Relaxed structures from a DFT study of HfI4 adsorbed on bare β-Mo2N(001)

They can include metastable forms and reference structures, such as a clean host or a free molecule. Learned potentials proposed many of the starting structures, and made any amorphous part.

A slab (HfI4Mo64N32), relaxed in r2SCAN+rVV10 with the first 48 atoms held:
101
Lattice="12.0144 0 0 0 12.0144 0 0 0 27" pbc="T T F"
Mo 3.004 0 5
Mo 9.011 0 5
Mo 0 3.004 5
Mo 6.007 3.004 5
Mo 3.004 6.007 5
Mo 9.011 6.007 5
Mo 0 9.011 5
Mo 6.007 9.011 5
N 4.505 1.502 5.111
N 10.513 1.502 5.111
N 1.502 4.505 5.111
N 7.509 4.505 5.111
N 4.505 7.509 5.111
N 10.513 7.509 5.111
N 1.502 10.513 5.111
N 7.509 10.513 5.111
Mo 0 0 5.221
Mo 6.007 0 5.221
Mo 3.004 3.004 5.221
Mo 9.011 3.004 5.221
Mo 0 6.007 5.221
Mo 6.007 6.007 5.221
Mo 3.004 9.011 5.221
Mo 9.011 9.011 5.221
Mo 1.502 1.502 6.975
Mo 7.509 1.502 6.975
Mo 4.505 4.505 6.975
Mo 10.513 4.505 6.975
Mo 1.502 7.509 6.975
Mo 7.509 7.509 6.975
Mo 4.505 10.513 6.975
Mo 10.513 10.513 6.975
N 3.004 0 7.085
N 9.011 0 7.085
N 0 3.004 7.085
N 6.007 3.004 7.085
N 3.004 6.007 7.085
N 9.011 6.007 7.085
N 0 9.011 7.085
N 6.007 9.011 7.085
Mo 4.505 1.502 7.196
Mo 10.513 1.502 7.196
Mo 1.502 4.505 7.196
Mo 7.509 4.505 7.196
Mo 4.505 7.509 7.196
Mo 10.513 7.509 7.196
Mo 1.502 10.513 7.196
Mo 7.509 10.513 7.196
N 7.51 7.509 9.043
N 4.505 10.513 9.042
N 1.496 1.508 9.082
N 7.505 1.493 9.073
N 4.508 4.516 9.073
N 10.518 4.5 9.083
Mo 6.029 6.033 9.139
N 1.511 7.513 9.073
Mo 3.028 9.033 9.136
Mo 8.986 8.989 9.136
N 10.503 10.51 9.072
Mo 5.984 11.99 9.138
Mo 11.992 0 9.198
Mo 3.004 3.026 9.196
Mo 9.007 2.984 9.196
Mo 0.02 6.011 9.196
Mo 2.986 0.018 9.304
Mo 9.036 0.027 9.297
Mo -0.001 3.004 9.312
Mo 6.008 3.005 9.306
Mo 2.977 5.982 9.297
Mo 9.027 5.99 9.305
Mo 6.006 9.011 9.308
Mo 12.013 9.01 9.306
Mo 4.501 1.516 10.965
Mo 10.52 1.511 10.962
Mo 1.493 4.498 10.962
Mo 7.511 4.493 10.966
Mo 4.493 7.5 11.038
Mo 10.524 7.507 10.965
Mo 1.488 10.516 10.965
Mo 7.519 10.524 11.037
Mo 1.517 1.486 11.064
Mo 7.549 1.559 11.064
Mo 4.465 4.449 11.064
Mo 10.496 4.521 11.065
Mo 1.444 7.469 11.065
Mo 7.481 7.534 11.118
Mo 4.531 10.49 11.117
Mo 10.57 10.554 11.063
N 6 0.089 11.209
N 6.012 5.921 11.211
N 2.916 9.018 11.206
N 9.095 9.005 11.207
N 0.009 0.037 11.401
N 2.966 2.995 11.399
N 9.046 3.015 11.399
N 12.003 5.972 11.399
Hf 6.002 9.016 13.123
I 4.006 7.022 13.806
I 8 11.009 13.805
I 8.006 7.011 13.865
I 3.997 11.023 13.861

A slab (HfI4Mo64N32), relaxed in r2SCAN+rVV10 with the first 48 atoms held:
101
Lattice="12.0144 0 0 0 12.0144 0 0 0 27" pbc="T T F"
Mo 3.004 0 5
Mo 9.011 0 5
Mo 0 3.004 5
Mo 6.007 3.004 5
Mo 3.004 6.007 5
Mo 9.011 6.007 5
Mo 0 9.011 5
Mo 6.007 9.011 5
N 4.505 1.502 5.111
N 10.513 1.502 5.111
N 1.502 4.505 5.111
N 7.509 4.505 5.111
N 4.505 7.509 5.111
N 10.513 7.509 5.111
N 1.502 10.513 5.111
N 7.509 10.513 5.111
Mo 0 0 5.221
Mo 6.007 0 5.221
Mo 3.004 3.004 5.221
Mo 9.011 3.004 5.221
Mo 0 6.007 5.221
Mo 6.007 6.007 5.221
Mo 3.004 9.011 5.221
Mo 9.011 9.011 5.221
Mo 1.502 1.502 6.975
Mo 7.509 1.502 6.975
Mo 4.505 4.505 6.975
Mo 10.513 4.505 6.975
Mo 1.502 7.509 6.975
Mo 7.509 7.509 6.975
Mo 4.505 10.513 6.975
Mo 10.513 10.513 6.975
N 3.004 0 7.085
N 9.011 0 7.085
N 0 3.004 7.085
N 6.007 3.004 7.085
N 3.004 6.007 7.085
N 9.011 6.007 7.085
N 0 9.011 7.085
N 6.007 9.011 7.085
Mo 4.505 1.502 7.196
Mo 10.513 1.502 7.196
Mo 1.502 4.505 7.196
Mo 7.509 4.505 7.196
Mo 4.505 7.509 7.196
Mo 10.513 7.509 7.196
Mo 1.502 10.513 7.196
Mo 7.509 10.513 7.196
Mo 8.967 3.048 8.985
N 10.509 4.504 9.045
N 1.496 1.486 9.059
N 7.518 1.513 9.051
N 4.493 4.499 9.09
N 1.5 7.501 9.083
N 7.518 7.519 9.094
N 4.519 10.517 9.085
N 10.528 10.518 9.061
Mo 6.03 0.02 9.199
Mo 12.008 0.016 9.17
Mo 2.97 2.991 9.191
Mo 5.992 6.025 9.19
Mo 11.986 5.98 9.206
Mo 3.007 9.011 9.191
Mo 9.013 9.041 9.208
Mo 3.012 0 9.321
Mo 0.062 3.029 9.298
Mo 6.007 2.988 9.303
Mo 3.002 6.004 9.308
Mo 9.03 6.004 9.314
Mo 6.012 9.01 9.316
Mo 12.013 8.995 9.307
Mo 8.987 11.954 9.295
Mo 10.486 1.544 10.908
Mo 7.51 4.506 10.937
Mo 4.506 1.516 10.971
Mo 1.52 4.53 10.981
Mo 4.513 7.505 10.964
Mo 10.514 7.497 10.979
Mo 1.506 10.473 10.966
Mo 7.53 10.542 11.024
Mo 7.492 1.385 11.085
Mo 1.611 1.57 11.118
N 8.95 3.031 11.079
Mo 4.574 4.515 11.072
Mo 10.593 4.485 11.093
Mo 7.498 7.435 11.077
Mo 1.535 7.507 11.065
Mo 10.481 10.372 11.105
Mo 4.481 10.474 11.066
N 3.057 3.095 11.343
N 0.05 11.969 11.288
N 5.916 11.989 11.341
N 0.018 6.039 11.369
N 5.999 6.009 11.404
N 8.93 8.941 11.355
N 3.017 8.977 11.394
Hf 11.317 0.57 13.195
I 8.345 0.185 13.622
I 11.548 9.712 13.718
I 10.85 3.43 13.827
I 2.044 1.04 13.942

A slab (HfI4Mo64N32), relaxed in rev-vdW-DF2 with the first 48 atoms held:
101
Lattice="12.0456 0 0 0 12.0456 0 0 0 27.0702" pbc="T T F"
Mo 3.012 0 5.013
Mo 9.034 0 5.013
Mo 0 3.012 5.013
Mo 6.023 3.012 5.013
Mo 3.012 6.023 5.013
Mo 9.034 6.023 5.013
Mo 0 9.034 5.013
Mo 6.023 9.034 5.013
N 4.517 1.506 5.124
N 10.54 1.506 5.124
N 1.506 4.517 5.124
N 7.529 4.517 5.124
N 4.517 7.529 5.124
N 10.54 7.529 5.124
N 1.506 10.54 5.124
N 7.529 10.54 5.124
Mo 0 0 5.235
Mo 6.023 0 5.235
Mo 3.012 3.012 5.235
Mo 9.034 3.012 5.235
Mo 0 6.023 5.235
Mo 6.023 6.023 5.235
Mo 3.012 9.034 5.235
Mo 9.034 9.034 5.235
Mo 1.506 1.506 6.993
Mo 7.529 1.506 6.993
Mo 4.517 4.517 6.993
Mo 10.54 4.517 6.993
Mo 1.506 7.529 6.993
Mo 7.529 7.529 6.993
Mo 4.517 10.54 6.993
Mo 10.54 10.54 6.993
N 3.012 0 7.103
N 9.034 0 7.103
N 0 3.012 7.103
N 6.023 3.012 7.103
N 3.012 6.023 7.103
N 9.034 6.023 7.103
N 0 9.034 7.103
N 6.023 9.034 7.103
Mo 4.517 1.506 7.215
Mo 10.54 1.506 7.215
Mo 1.506 4.517 7.215
Mo 7.529 4.517 7.215
Mo 4.517 7.529 7.215
Mo 10.54 7.529 7.215
Mo 1.506 10.54 7.215
Mo 7.529 10.54 7.215
N 1.504 1.505 9.069
N 7.521 1.503 9.099
N 4.515 4.51 9.1
N 10.534 4.521 9.107
N 1.506 7.534 9.099
N 7.533 7.524 9.106
N 4.517 10.538 9.069
N 10.546 10.541 9.098
Mo 0.018 0.017 9.166
Mo 2.992 2.99 9.172
Mo 9.018 3.009 9.216
Mo 0.001 6.037 9.217
Mo 6.021 6.008 9.216
Mo 9.049 9.036 9.217
Mo 3.028 9.052 9.167
Mo 6.001 12.026 9.171
Mo 3.011 -0.001 9.317
Mo 9.034 0 9.328
Mo 6.039 3.029 9.316
Mo 12.032 3.026 9.323
Mo 3.011 6.023 9.328
Mo 9.033 6.022 9.33
Mo 6.037 9.02 9.323
Mo 12.027 9.016 9.315
Mo 10.527 1.513 11.006
Mo 1.497 4.532 11.007
Mo 7.533 4.522 11.001
Mo 4.524 7.515 11.006
Mo 10.532 7.521 11.001
Mo 7.542 10.532 11.007
Mo 1.532 1.483 11.148
Mo 4.522 1.51 11.075
Mo 7.575 1.538 11.097
Mo 10.549 4.504 11.096
Mo 4.55 4.565 11.097
Mo 1.468 7.48 11.096
Mo 7.516 7.538 11.096
Mo 1.5 10.534 11.071
Mo 10.491 10.504 11.096
Mo 4.492 10.563 11.148
N 11.966 0.006 11.243
N 3.017 8.953 11.245
N 6.101 12.037 11.25
N 3.003 3.092 11.251
N 9.038 3.041 11.416
N 6.053 6.027 11.416
N 12.012 6.016 11.416
N 9.027 9.002 11.416
Hf 3.011 0 13.172
I 5.007 1.997 13.84
I 1.011 10.046 13.833
I 0.999 2.011 13.891
I 5.024 10.034 13.891

A slab (HfI4Mo64N32), relaxed in vdW-DF2 with the first 48 atoms held:
101
Lattice="12.3616 0 0 0 12.3616 0 0 0 27.7803" pbc="T T F"
Mo 3.091 0 5.144
Mo 9.271 0 5.144
Mo 0 3.091 5.144
Mo 6.181 3.091 5.144
Mo 3.091 6.181 5.144
Mo 9.271 6.181 5.144
Mo 0 9.271 5.144
Mo 6.181 9.271 5.144
N 4.635 1.545 5.259
N 10.817 1.545 5.259
N 1.545 4.635 5.259
N 7.726 4.635 5.259
N 4.635 7.726 5.259
N 10.817 7.726 5.259
N 1.545 10.817 5.259
N 7.726 10.817 5.259
Mo 0 0 5.372
Mo 6.181 0 5.372
Mo 3.091 3.091 5.372
Mo 9.271 3.091 5.372
Mo 0 6.181 5.372
Mo 6.181 6.181 5.372
Mo 3.091 9.271 5.372
Mo 9.271 9.271 5.372
Mo 1.545 1.545 7.177
Mo 7.726 1.545 7.177
Mo 4.635 4.635 7.177
Mo 10.817 4.635 7.177
Mo 1.545 7.726 7.177
Mo 7.726 7.726 7.177
Mo 4.635 10.817 7.177
Mo 10.817 10.817 7.177
N 3.091 0 7.29
N 9.271 0 7.29
N 0 3.091 7.29
N 6.181 3.091 7.29
N 3.091 6.181 7.29
N 9.271 6.181 7.29
N 0 9.271 7.29
N 6.181 9.271 7.29
Mo 4.635 1.545 7.404
Mo 10.817 1.545 7.404
Mo 1.545 4.635 7.404
Mo 7.726 4.635 7.404
Mo 4.635 7.726 7.404
Mo 10.817 7.726 7.404
Mo 1.545 10.817 7.404
Mo 7.726 10.817 7.404
N 1.545 1.544 9.321
N 4.635 10.817 9.321
Mo 0.032 0.026 9.419
N 7.711 1.539 9.353
Mo 3.063 3.055 9.429
N 4.629 4.62 9.353
N 10.812 4.64 9.363
N 1.552 7.74 9.352
N 7.732 7.722 9.363
Mo 3.117 9.303 9.421
N 10.831 10.823 9.352
Mo 6.147 12.334 9.426
Mo 9.25 3.087 9.467
Mo 0.004 6.202 9.467
Mo 6.178 6.16 9.467
Mo 9.293 9.276 9.467
Mo 3.091 0 9.615
Mo 9.271 0 9.609
Mo 6.214 3.124 9.604
Mo 12.343 3.11 9.613
Mo 3.091 6.181 9.609
Mo 9.271 6.181 9.619
Mo 12.328 9.238 9.603
Mo 6.2 9.252 9.612
Mo 10.805 1.54 11.306
Mo 7.734 4.643 11.307
Mo 1.549 4.651 11.307
Mo 4.631 7.713 11.306
Mo 10.808 7.717 11.307
Mo 7.74 10.821 11.307
Mo 4.645 1.552 11.401
Mo 7.804 1.602 11.402
Mo 10.834 4.617 11.406
Mo 4.692 4.712 11.402
Mo 1.486 7.651 11.402
Mo 7.707 7.743 11.406
Mo 1.538 10.81 11.396
Mo 10.74 10.757 11.401
N 6.28 0 11.543
N 12.266 0.001 11.534
Mo 1.587 1.515 11.469
N 3.092 3.191 11.547
N 3.091 9.173 11.538
Mo 4.601 10.853 11.469
N 9.288 3.134 11.733
N 6.225 6.196 11.732
N 12.316 6.165 11.732
N 9.254 9.226 11.733
Hf 3.09 -0.001 13.546
I 5.124 2.031 14.317
I 1.024 2.061 14.326
I 1.053 10.326 14.309
I 5.152 10.294 14.326
